Relaxed structures from a DFT study of an O vacancy near the interface of amorphous Al2O3 on amorphous InGa3Zn2O8

They can include metastable forms and reference structures, such as a clean host or a free molecule. Learned potentials proposed many of the starting structures, and made any amorphous part.

A periodic cell (Al52Ga30In10O157Zn20), relaxed in r2SCAN:
269
Lattice="11 0 0 0 11 0 0 0 25.3497" pbc="T T T"
Ga 8.346 3.857 0.181
O 7.817 9.369 0.23
O 0.267 9.878 0.264
In 2.519 3.891 0.424
Zn 7.487 0.337 0.718
Zn 3.593 0.649 0.699
O 5.593 7.173 0.737
Ga 9.552 9.091 0.892
Ga 5.538 5.243 1.024
O 8.902 5.415 1.138
Ga 3.43 7.322 1.054
O 5.765 3.216 1.223
O 3.671 5.447 1.189
In 10.934 6.177 1.234
O 1.489 7.7 1.216
O 9.012 2.754 1.526
Zn 10.958 2.841 1.63
O 0.357 0.956 1.733
O 2.971 2.275 1.694
O 3.274 10.064 1.751
Zn 1.413 9.676 1.89
O 8.936 10.545 2.112
O 6.242 0.404 2.247
O 0.712 4.457 2.319
O 9.801 7.794 2.288
Ga 6 2.159 2.665
Zn 8.213 6.399 2.683
O 5.957 5.545 2.893
O 3.893 7.77 2.865
Ga 10.248 0.376 3.107
Zn 8.778 3.649 3.157
O 7.228 7.958 3.212
Ga 2.791 2.012 3.479
Ga 3.804 9.81 3.482
In 7.235 9.99 3.455
Ga 5.575 7.316 3.559
O 0.329 9.829 3.579
O 4.602 2.61 3.907
O 7.274 2.593 3.928
O 0.844 6.728 3.897
Ga 10.609 8.084 3.936
Zn 4.678 4.655 3.975
Ga 1.141 4.815 4.069
O 2.876 0.336 4.156
O 9.948 1.856 4.219
O 8.812 5.228 4.17
Zn 2.686 7.118 4.388
O 5.377 9.593 4.4
O 1.657 2.913 4.578
O 2.97 5.194 4.645
O 8.587 10.715 4.887
O 2.881 8.893 5.101
Zn 1.547 10.36 5.099
Ga 8.232 1.545 5.152
O 5.096 7.131 5.386
Ga 5.402 2.512 5.616
O 9.907 8.043 5.606
O 5.894 4.315 5.736
Zn 10.732 2.785 5.792
O 0.358 4.678 5.795
O 6.546 1.14 5.996
In 7.91 4.837 5.987
Ga 4.522 8.8 6.076
O 8.718 2.838 6.476
In 2.321 3.902 6.507
Zn 10.6 6.347 6.531
O 0.441 10.385 6.623
Zn 4.851 5.758 6.747
In 9.07 9.654 6.654
O 3.972 2.506 6.77
O 4.479 10.427 7.018
O 7.038 9.226 7.175
O 0.93 2.413 7.396
O 8.973 5.802 7.403
O 1.136 7.159 7.394
Ga 6.244 10.885 7.353
Zn 1.565 0.574 7.745
O 3.31 5.195 7.705
Ga 0.74 8.856 7.708
O 8.777 0.313 8.032
O 4.149 8.078 7.98
O 6.069 6.006 8.208
Ga 4.418 2.053 8.491
In 8.032 2.278 8.511
O 10.035 9.005 8.515
O 6.106 1.273 8.638
Zn 2.658 6.768 8.589
In 6.27 7.983 8.766
O 1.95 9.685 8.77
Ga 3.833 9.846 8.768
O 3.184 0.8 8.951
Ga 0.371 2.718 9.169
Zn 8.78 5.176 9.216
O 7.218 3.983 9.449
O 9.68 3.261 9.472
O 5.531 9.8 9.627
O 0.216 0.88 9.686
Ga 5.634 4.935 9.69
Ga 9.588 10.905 9.704
O 4.484 3.364 9.752
O 1.609 3.919 9.792
O 7.816 7.42 10.027
Ga 9.551 7.959 9.969
O 10.131 6.256 10.254
Zn 1.851 0.073 10.371
O 8.229 1.011 10.528
O 2.107 6.944 10.52
Zn 6.331 0.321 10.552
Ga 3.025 3.324 10.865
O 9.871 9.519 11.014
In 0.782 5.395 11.143
O 3.009 9.789 11.204
O 2.412 1.713 11.531
In 9.136 2.612 11.625
Ga 4.578 6.232 11.685
Zn 7.916 6.352 11.775
Ga 2.269 8.254 11.846
O 5.308 1.053 12.033
O 10.999 3.518 11.971
O 3.339 4.644 12.111
O 8.298 4.513 12.175
O 6.149 6.988 12.372
Zn 3.673 0.155 12.456
O 10.285 1.086 12.838
Ga 1.069 1.533 12.835
O 3.574 7.412 12.877
Ga 9.929 9.149 12.862
O 8.582 7.87 12.981
O 0.707 8.335 12.972
O 0.574 5.66 13.254
Ga 6.179 1.892 13.383
O 1.989 0.029 13.476
Ga 6.807 8.284 13.539
O 8.024 2.141 13.593
O 5.989 3.714 13.602
Al 0.071 4.051 13.686
Zn 4.096 4.129 13.764
Al 7.848 4.096 13.829
O 6.617 10.078 13.757
O 1.303 2.846 14.069
Al 0.727 7.062 14.253
O 9.767 10.037 14.462
Ga 9.467 0.953 14.596
O 9.569 4.009 14.606
Al 3.795 7.484 14.711
O 7.535 5.613 14.783
O 4.254 5.708 14.999
O 3.42 9.273 15.047
O 5.538 1.387 15.096
O 5.808 7.626 15.065
Al 2.061 10.461 15.124
O 2.146 6.79 15.204
O 10.384 7.286 15.341
Al 6.508 10.872 15.298
O 3.326 3.438 15.508
Al 5.918 5.803 15.614
Al 8.815 6.502 15.729
Al 1.505 2.518 15.841
O 8.097 0.396 15.901
O 10.585 1.899 15.908
Al 2.596 5.147 15.876
O 2.349 0.957 16.009
Al 10.009 8.996 15.969
O 0.751 9.642 16.031
O 0.903 4.291 16.105
O 8.311 8.225 16.076
Al 4.834 2.71 16.161
Al 9.896 3.573 16.396
O 5.882 4.13 16.455
O 5.791 9.82 16.489
Al 6.634 8.225 16.727
Al 4.131 9.345 16.692
O 9.063 5.186 16.927
O 8.177 2.876 16.956
O 4.175 7.657 17.049
O 6.763 6.381 17.165
Al 7.395 4.425 17.356
Al 8.069 1.217 17.479
O 2.732 5.331 17.618
O 2.991 10.2 17.611
O 4.412 1.95 17.653
O 1.654 2.529 17.791
Al 1.243 9.621 17.761
Al 2.79 1.022 17.905
O 10.285 9.113 18.079
O 10.412 3.461 18.214
Al 1.278 4.353 18.222
Al 2.995 6.996 18.168
O 1.516 7.96 18.232
O 6.638 0.619 18.326
O 9.466 0.805 18.484
Al 0.034 1.798 18.539
O 6.952 8.555 18.45
O 1.005 0.195 18.584
O 0.217 5.741 18.56
Al 9.57 5.063 18.948
Al 7.349 6.849 18.925
Al 10.861 7.436 18.943
O 7.605 4.787 19.078
O 9.095 6.875 19.084
Al 5.239 1.56 19.204
Al 9.552 10.232 19.339
Al 6.481 10.071 19.377
O 3.512 0.929 19.657
O 4.84 9.351 19.678
O 3.557 6.82 19.81
O 1.962 4.255 20.024
O 6.056 2.921 20.122
O 6.059 6.452 20.084
O 8.058 10.067 20.233
O 0.565 1.877 20.259
Al 1.082 0.136 20.48
Al 6.237 4.71 20.513
O 5.823 0.471 20.624
O 2.212 9.74 20.592
O 9.877 4.7 20.671
O 0.292 7.491 20.667
Al 5.005 7.831 20.669
Al 3.887 10.476 20.682
Al 3.02 5.482 20.8
O 10.54 10.297 20.767
Al 1.401 3.046 21.207
O 4.453 4.597 21.378
Al 6.652 1.833 21.478
Al 0.141 5.822 21.53
Al 1.833 8.139 21.531
O 6.351 8.558 21.656
O 1.898 6.24 21.929
O 3.681 8.21 21.912
Al 7.698 9.564 21.901
O 8.331 2.335 21.97
O 7.268 4.876 22.03
Al 8.954 4.21 22.133
O 2.765 2.438 22.232
O 1.097 0.374 22.285
O 0.521 3.986 22.381
O 4.016 10.942 22.49
Al 10.719 10.152 22.588
Al 4.201 3.388 22.65
O 9.188 9.044 22.727
O 5.695 2.456 22.845
O 9.867 6.023 22.762
O 7.193 0.082 22.876
Al 2.569 0.819 23.043
O 0.908 8.803 23.041
Al 6.639 5.753 23.449
O 5.068 6.38 23.438
Al 8.519 1.346 23.46
Al 9.313 7.454 23.543
Al 4.269 7.895 23.511
Al 5.462 10.799 23.546
O 10.024 0.466 23.876
O 9.333 3.749 23.919
Al 0.099 3.96 24.052
O 7.647 7.093 24.057
O 5.427 9.139 24.172
O 4.081 3.471 24.416
O 2.169 0.529 24.703
O 2.95 7.988 24.678
Al 5.743 2.618 24.769
O 6.67 4.559 24.825
Al 1.125 8.361 24.786
O 5.186 0.863 24.936
O 7.564 1.927 24.857
O 0.588 2.579 25.049
O 0.956 5.155 25.009
O 10.325 7.685 24.987
Al 6.625 8.177 25.066
Al 0.447 0.73 25.204

A periodic cell (Al52Ga30In10O157Zn20, charge +1, net moment 1 μB), relaxed in r2SCAN:
269
Lattice="11 0 0 0 11 0 0 0 25.3497" pbc="T T T"
Ga 8.357 3.849 0.177
O 7.831 9.369 0.235
O 0.282 9.876 0.267
In 2.536 3.896 0.433
Zn 7.51 0.332 0.711
Zn 3.603 0.65 0.697
O 5.602 7.184 0.734
Ga 9.573 9.084 0.89
Ga 5.559 5.245 1.013
Ga 3.464 7.33 1.037
O 8.933 5.402 1.134
O 5.798 3.215 1.224
O 3.694 5.452 1.196
In 10.963 6.174 1.227
O 1.518 7.699 1.207
O 9.033 2.739 1.516
Zn 10.981 2.837 1.629
O 0.394 0.955 1.728
O 3.001 2.277 1.697
O 3.308 10.06 1.748
Zn 1.447 9.667 1.879
O 8.971 10.536 2.116
O 6.281 0.401 2.252
O 0.75 4.45 2.317
O 9.837 7.787 2.291
Ga 6.045 2.157 2.662
Zn 8.249 6.397 2.671
O 5.995 5.54 2.883
O 3.933 7.774 2.863
Ga 10.295 0.36 3.094
Zn 8.808 3.649 3.134
O 7.268 7.951 3.218
Ga 2.834 2.005 3.481
Ga 5.614 7.308 3.548
Ga 3.851 9.809 3.474
In 7.278 9.983 3.45
O 0.373 9.818 3.579
O 4.647 2.614 3.907
O 7.314 2.59 3.941
O 0.894 6.721 3.893
Ga 10.656 8.072 3.933
Zn 4.711 4.65 3.952
Ga 1.183 4.815 4.066
O 8.879 5.222 4.149
O 2.924 0.331 4.159
O 10 1.83 4.214
Zn 2.732 7.117 4.37
O 5.419 9.6 4.406
O 1.702 2.908 4.585
O 3.019 5.191 4.658
O 8.623 10.688 4.904
Ga 8.296 1.527 5.141
O 2.926 8.882 5.112
Zn 1.593 10.345 5.09
O 5.151 7.131 5.385
Ga 5.477 2.524 5.601
O 10.006 8.037 5.629
Zn 10.807 2.772 5.771
O 5.965 4.325 5.753
O 0.416 4.678 5.803
O 6.611 1.147 6.005
In 7.998 4.808 5.962
Ga 4.573 8.8 6.066
O 8.802 2.818 6.464
In 2.382 3.903 6.501
Zn 10.67 6.337 6.555
O 0.528 10.368 6.646
Zn 4.901 5.76 6.725
In 9.123 9.625 6.661
O 4.038 2.503 6.755
O 4.536 10.42 7.028
O 7.094 9.211 7.215
Ga 6.306 10.875 7.333
O 0.993 2.421 7.409
O 9.015 5.807 7.39
O 1.196 7.126 7.479
Zn 1.607 0.577 7.734
O 3.395 5.157 7.734
Ga 0.803 8.84 7.727
O 8.844 0.287 8.033
O 4.21 8.074 7.978
O 6.036 6.032 8.267
Ga 4.468 1.998 8.454
In 8.124 2.236 8.485
O 10.093 8.994 8.523
O 6.159 1.244 8.639
Zn 2.766 6.759 8.588
In 6.318 7.996 8.819
O 2.008 9.617 8.839
Ga 3.883 9.826 8.766
O 3.21 0.78 8.932
Ga 0.429 2.711 9.176
Zn 8.899 5.179 9.206
O 7.315 3.951 9.334
O 9.748 3.268 9.489
Ga 5.713 4.777 9.559
O 0.257 0.867 9.691
O 5.553 9.781 9.683
Ga 9.62 10.896 9.724
O 4.543 3.298 9.757
O 1.664 3.908 9.838
O 7.908 7.281 9.972
Ga 9.615 7.926 9.958
O 10.348 6.279 10.172
Zn 1.897 0.058 10.359
O 8.268 1.029 10.519
Zn 6.361 0.343 10.557
O 2.512 6.876 10.708
Ga 3.08 3.273 10.869
O 9.815 9.488 11.018
In 0.848 5.353 11.21
O 3.047 9.804 11.247
O 2.438 1.687 11.535
In 9.177 2.638 11.636
Zn 7.724 6.327 11.731
Ga 4.173 6.379 11.797
O 5.309 1.092 12.017
Ga 2.223 8.376 11.971
O 10.998 3.558 12.067
O 8.223 4.527 12.121
O 3.425 4.63 12.094
O 5.894 7.052 12.134
Zn 3.703 0.168 12.501
O 10.272 1.056 12.805
Ga 1.056 1.473 12.809
O 8.381 7.863 12.919
O 0.599 8.302 12.937
Ga 9.791 9.096 12.857
O 3.414 7.511 13.106
O 0.745 5.638 13.292
Ga 6.179 1.902 13.385
Ga 6.609 8.284 13.448
O 1.98 10.969 13.471
O 8.026 2.146 13.571
O 5.985 3.72 13.612
O 6.492 10.078 13.725
Al 0.178 4.058 13.848
Zn 4.104 4.116 13.802
Al 7.843 4.112 13.8
O 1.38 2.75 14.025
Al 0.743 7.068 14.265
O 9.704 10.018 14.434
Ga 9.436 0.951 14.562
O 9.541 4.042 14.569
O 7.49 5.628 14.745
Al 3.734 7.523 14.927
O 4.191 5.711 15.025
O 5.77 7.615 15.036
O 5.509 1.389 15.09
O 3.411 9.333 15.132
Al 2.04 10.47 15.145
O 2.075 6.834 15.343
O 10.333 7.291 15.259
Al 6.459 10.861 15.282
O 3.305 3.432 15.522
Al 5.882 5.792 15.602
Al 8.783 6.497 15.686
Al 1.501 2.507 15.809
O 0.837 4.295 15.82
O 8.056 0.394 15.869
O 10.555 1.912 15.856
Al 2.53 5.137 15.861
Al 9.981 8.993 15.941
O 2.325 0.953 16.036
O 0.709 9.653 16.028
O 8.305 8.216 16.082
Al 4.811 2.703 16.173
Al 9.847 3.576 16.36
O 5.857 4.127 16.45
O 5.782 9.805 16.495
Al 6.643 8.224 16.717
Al 4.118 9.387 16.776
O 8.153 2.877 16.936
O 9.031 5.196 16.898
O 4.09 7.654 16.988
O 6.718 6.386 17.149
Al 7.372 4.425 17.346
Al 8.035 1.213 17.454
O 2.645 5.296 17.605
O 4.384 1.948 17.663
O 2.95 10.213 17.672
O 1.62 2.583 17.755
Al 1.197 9.633 17.77
Al 2.754 1.039 17.921
Al 2.927 6.974 18.141
O 10.269 9.128 18.094
O 10.4 3.485 18.176
O 1.478 7.967 18.232
O 6.613 0.62 18.317
Al 1.277 4.342 18.361
O 6.927 8.547 18.448
O 9.44 0.824 18.461
Al 10.998 1.818 18.529
O 0.975 0.231 18.573
O 0.205 5.739 18.58
Al 9.546 5.069 18.945
Al 7.328 6.843 18.918
Al 10.833 7.445 18.953
O 7.593 4.79 19.065
O 9.076 6.875 19.07
Al 5.219 1.564 19.212
Al 9.542 10.26 19.336
Al 6.465 10.069 19.381
O 4.805 9.359 19.633
O 3.474 0.955 19.676
O 3.544 6.802 19.765
O 6.049 2.917 20.127
O 1.979 4.248 20.068
O 6.043 6.446 20.079
O 0.556 1.913 20.241
O 8.05 10.088 20.22
Al 1.076 0.164 20.473
Al 6.227 4.706 20.521
O 5.797 0.465 20.616
Al 4.991 7.838 20.63
O 2.191 9.752 20.587
O 9.872 4.7 20.664
O 0.267 7.502 20.674
Al 3.871 10.482 20.673
Al 3.031 5.503 20.822
O 10.53 10.333 20.765
Al 1.402 3.033 21.244
O 4.455 4.603 21.391
Al 6.652 1.818 21.48
Al 0.13 5.828 21.534
Al 1.814 8.155 21.526
O 6.337 8.592 21.597
O 1.887 6.258 21.924
O 3.676 8.202 21.88
Al 7.697 9.573 21.886
O 8.333 2.339 21.959
O 7.268 4.878 22.027
Al 8.954 4.207 22.13
O 1.094 0.41 22.276
O 2.772 2.445 22.257
O 0.515 3.997 22.384
O 4.011 10.934 22.485
Al 10.714 10.171 22.584
Al 4.212 3.392 22.664
O 9.185 9.051 22.715
O 5.699 2.45 22.847
O 9.857 6.022 22.763
O 7.192 0.099 22.852
Al 2.573 0.817 23.045
O 0.91 8.827 23.036
Al 6.646 5.76 23.446
O 5.077 6.391 23.429
Al 8.531 1.361 23.455
Al 9.317 7.463 23.539
Al 4.277 7.906 23.485
Al 5.464 10.808 23.535
O 10.028 0.468 23.876
O 9.34 3.733 23.914
O 7.65 7.106 24.047
Al 0.105 3.955 24.058
O 5.445 9.143 24.145
O 4.101 3.478 24.429
O 2.179 0.518 24.703
O 2.965 8 24.66
Al 5.754 2.611 24.773
O 6.686 4.571 24.825
Al 1.141 8.369 24.777
O 5.195 0.86 24.934
O 7.572 1.927 24.854
O 0.604 2.575 25.048
O 0.973 5.151 25.005
O 10.339 7.686 24.98
Al 6.633 8.187 25.058
Al 0.461 0.728 25.205

A periodic cell (Al52Ga30In10O157Zn20, charge +2), relaxed in r2SCAN:
269
Lattice="11 0 0 0 11 0 0 0 25.3497" pbc="T T T"
Ga 8.426 3.808 0.182
O 7.855 9.347 0.287
O 0.37 9.873 0.317
In 2.571 3.835 0.394
Zn 7.334 0.265 0.582
Zn 3.683 0.617 0.714
O 5.61 7.133 0.731
Ga 9.628 9.086 0.923
Ga 5.684 5.211 0.964
O 8.996 5.385 1.104
Ga 3.53 7.291 1.075
O 5.867 3.176 1.212
In 0.016 6.158 1.21
O 1.593 7.667 1.249
O 3.766 5.328 1.365
O 9.085 2.719 1.546
O 3.08 2.273 1.713
Zn 0.023 2.862 1.656
O 0.477 0.984 1.76
O 3.406 10.048 1.808
Zn 1.548 9.627 1.917
O 6.321 0.376 2.241
O 9.08 10.473 2.185
O 9.919 7.751 2.307
O 0.812 4.474 2.353
Ga 6.089 2.127 2.666
Zn 8.366 6.348 2.686
O 6.043 5.431 2.862
O 4.027 7.725 2.888
Ga 10.401 0.34 3.108
O 7.324 7.91 3.124
Zn 8.815 3.542 3.193
Zn 4.313 4.593 3.267
In 7.371 9.948 3.404
Ga 2.858 1.977 3.492
Ga 5.716 7.187 3.489
Ga 3.974 9.842 3.538
O 0.482 9.799 3.619
O 4.668 2.663 3.866
Ga 10.719 8.076 3.943
O 7.309 2.498 4.019
O 0.982 6.737 3.965
Ga 1.215 4.848 4.11
O 2.975 0.334 4.2
O 8.967 5.143 4.15
O 10.015 1.756 4.264
Zn 2.785 7.2 4.393
O 5.556 9.732 4.448
O 1.757 2.956 4.577
O 3.154 5.239 4.716
O 8.565 10.611 5.018
Ga 8.319 1.45 5.239
O 3.137 8.905 5.157
Zn 1.715 10.282 5.16
O 5.426 7.202 5.351
Ga 5.55 2.589 5.549
O 10.026 7.975 5.612
Zn 10.822 2.793 5.756
O 6.074 4.316 5.886
O 0.518 4.685 5.865
In 8.064 4.787 5.972
Zn 4.726 5.676 6.137
Ga 4.876 8.865 6.093
O 6.671 1.267 6.229
O 8.887 2.798 6.493
In 2.423 3.856 6.556
Zn 10.726 6.331 6.6
O 4.05 2.497 6.693
In 8.961 9.402 6.687
O 0.573 10.285 6.657
O 4.635 10.483 7.088
O 6.93 9.062 7.271
O 0.941 2.484 7.436
O 9.028 5.873 7.367
O 1.333 7.051 7.448
Ga 6.44 10.87 7.503
Zn 1.394 0.608 7.734
O 3.75 5.143 7.713
Ga 0.818 8.753 7.736
O 4.307 8.048 7.907
O 8.53 0.173 8.077
Ga 4.355 1.832 8.367
In 7.911 2.333 8.425
O 10.067 8.865 8.427
O 6.95 4.245 8.692
Zn 2.882 6.801 8.661
Ga 3.823 9.83 8.701
O 3.032 0.698 8.836
O 6.059 1.25 8.776
O 2.005 9.422 8.932
Ga 5.187 4.671 8.979
In 6.087 7.95 9.1
Ga 0.247 2.791 9.174
Zn 8.724 5.265 9.173
O 9.519 3.335 9.456
O 0.104 0.889 9.585
O 4.341 3.174 9.657
O 1.545 3.962 9.781
O 5.42 9.809 9.774
Ga 9.43 10.984 9.753
O 4.95 6.233 9.912
O 7.814 7.168 9.866
Ga 9.508 7.935 9.914
O 10.206 6.293 10.196
Zn 1.772 0.018 10.314
O 8.138 1.134 10.534
Zn 6.226 0.394 10.644
O 2.344 6.886 10.683
Ga 2.945 3.278 10.849
O 9.665 9.52 10.944
In 0.766 5.426 11.184
O 2.936 9.848 11.288
O 2.296 1.676 11.453
In 9.12 2.654 11.683
Ga 4.222 6.412 11.686
Zn 7.668 6.33 11.764
Ga 2.171 8.353 11.924
O 10.943 3.594 12.022
O 3.478 4.639 11.998
O 5.197 1.14 12.09
O 8.117 4.508 12.086
O 5.914 7.094 12.228
Zn 3.611 0.176 12.526
O 10.219 1.063 12.769
Ga 1.001 1.476 12.807
Ga 9.769 9.123 12.818
O 8.382 7.89 12.877
O 0.546 8.315 12.899
O 3.408 7.505 13.026
O 0.715 5.655 13.268
Ga 6.131 1.923 13.433
O 1.909 0.002 13.5
Ga 6.623 8.318 13.48
O 7.986 2.153 13.589
O 5.956 3.739 13.66
O 6.515 10.116 13.742
Al 0.153 4.08 13.822
Al 7.801 4.133 13.805
Zn 4.074 4.173 13.753
O 1.366 2.78 13.983
Al 0.71 7.086 14.239
O 9.698 10.041 14.4
O 9.516 4.053 14.538
Ga 9.409 0.966 14.561
O 7.48 5.658 14.741
Al 3.723 7.536 14.855
O 4.183 5.737 15.003
O 5.505 1.408 15.136
O 5.763 7.647 15.053
O 3.389 9.341 15.099
O 10.314 7.311 15.247
Al 2.016 10.488 15.162
O 2.064 6.857 15.293
Al 6.462 10.886 15.308
O 3.29 3.46 15.498
Al 5.869 5.821 15.606
Al 8.765 6.523 15.699
O 10.551 1.931 15.819
Al 1.503 2.531 15.782
O 0.819 4.312 15.796
Al 2.515 5.167 15.84
O 8.069 0.397 15.89
Al 9.966 9.017 15.9
O 2.325 0.978 16.032
O 0.681 9.675 16.042
O 8.295 8.253 16.075
Al 4.797 2.745 16.178
Al 9.854 3.596 16.344
O 5.848 4.164 16.467
O 5.767 9.829 16.506
Al 6.63 8.249 16.723
Al 4.102 9.389 16.742
O 8.156 2.893 16.926
O 9.041 5.211 16.889
O 4.095 7.665 16.985
O 6.743 6.41 17.147
Al 7.38 4.443 17.342
Al 8.053 1.235 17.465
O 2.641 5.318 17.585
O 4.381 1.984 17.673
O 1.62 2.599 17.749
O 2.946 10.223 17.651
Al 1.186 9.64 17.783
Al 2.759 1.054 17.914
Al 2.945 6.988 18.142
O 10.293 9.14 18.149
O 10.402 3.496 18.174
O 1.493 7.976 18.242
O 6.626 0.641 18.323
Al 1.299 4.354 18.364
O 6.943 8.57 18.45
O 9.453 0.843 18.482
Al 0.013 1.836 18.546
O 0.991 0.244 18.588
O 0.227 5.746 18.611
Al 7.352 6.868 18.913
Al 9.565 5.075 18.951
Al 10.85 7.459 18.973
O 7.611 4.8 19.063
O 9.096 6.88 19.078
Al 5.231 1.583 19.211
Al 6.489 10.093 19.377
Al 9.564 10.278 19.362
O 3.494 0.958 19.678
O 4.843 9.369 19.667
O 3.579 6.809 19.762
O 6.075 2.932 20.128
O 2.03 4.245 20.061
O 6.086 6.468 20.096
O 8.066 10.079 20.236
O 0.586 1.924 20.257
Al 1.101 0.172 20.486
Al 6.271 4.721 20.51
O 5.828 0.484 20.627
Al 5.024 7.847 20.648
O 2.217 9.754 20.606
O 9.897 4.707 20.676
O 0.285 7.514 20.699
Al 3.892 10.492 20.674
Al 3.069 5.508 20.815
O 10.548 10.358 20.797
Al 1.456 3.036 21.242
O 4.497 4.62 21.397
Al 6.688 1.837 21.465
Al 0.16 5.831 21.537
Al 1.847 8.151 21.537
O 6.354 8.587 21.667
O 1.918 6.253 21.919
O 3.706 8.178 21.904
Al 7.74 9.552 21.899
O 8.374 2.321 21.96
O 7.317 4.867 22.023
Al 8.995 4.175 22.129
O 1.138 0.415 22.295
O 2.822 2.451 22.271
O 0.563 3.992 22.382
O 4.046 10.924 22.493
Al 10.762 10.168 22.605
Al 4.263 3.403 22.659
O 9.232 9.039 22.735
O 5.743 2.447 22.849
O 9.921 6.009 22.806
O 7.248 0.066 22.885
Al 2.619 0.821 23.054
O 0.966 8.829 23.066
Al 6.709 5.755 23.434
Al 8.588 1.342 23.456
O 5.129 6.362 23.47
Al 4.321 7.875 23.498
Al 5.511 10.762 23.505
Al 9.373 7.457 23.561
O 10.086 0.455 23.91
O 9.396 3.701 23.913
Al 0.154 3.964 24.05
O 7.701 7.096 24.071
O 5.469 9.121 24.187
O 4.169 3.483 24.437
O 2.252 0.54 24.727
O 3.017 7.938 24.693
O 7.628 1.929 24.847
Al 5.822 2.595 24.752
O 6.757 4.552 24.812
Al 1.201 8.363 24.801
O 5.295 0.815 24.939
O 1.051 5.145 25.004
O 10.394 7.699 25.007
O 0.662 2.589 25.07
Al 6.667 8.16 25.076
Al 0.526 0.726 25.234
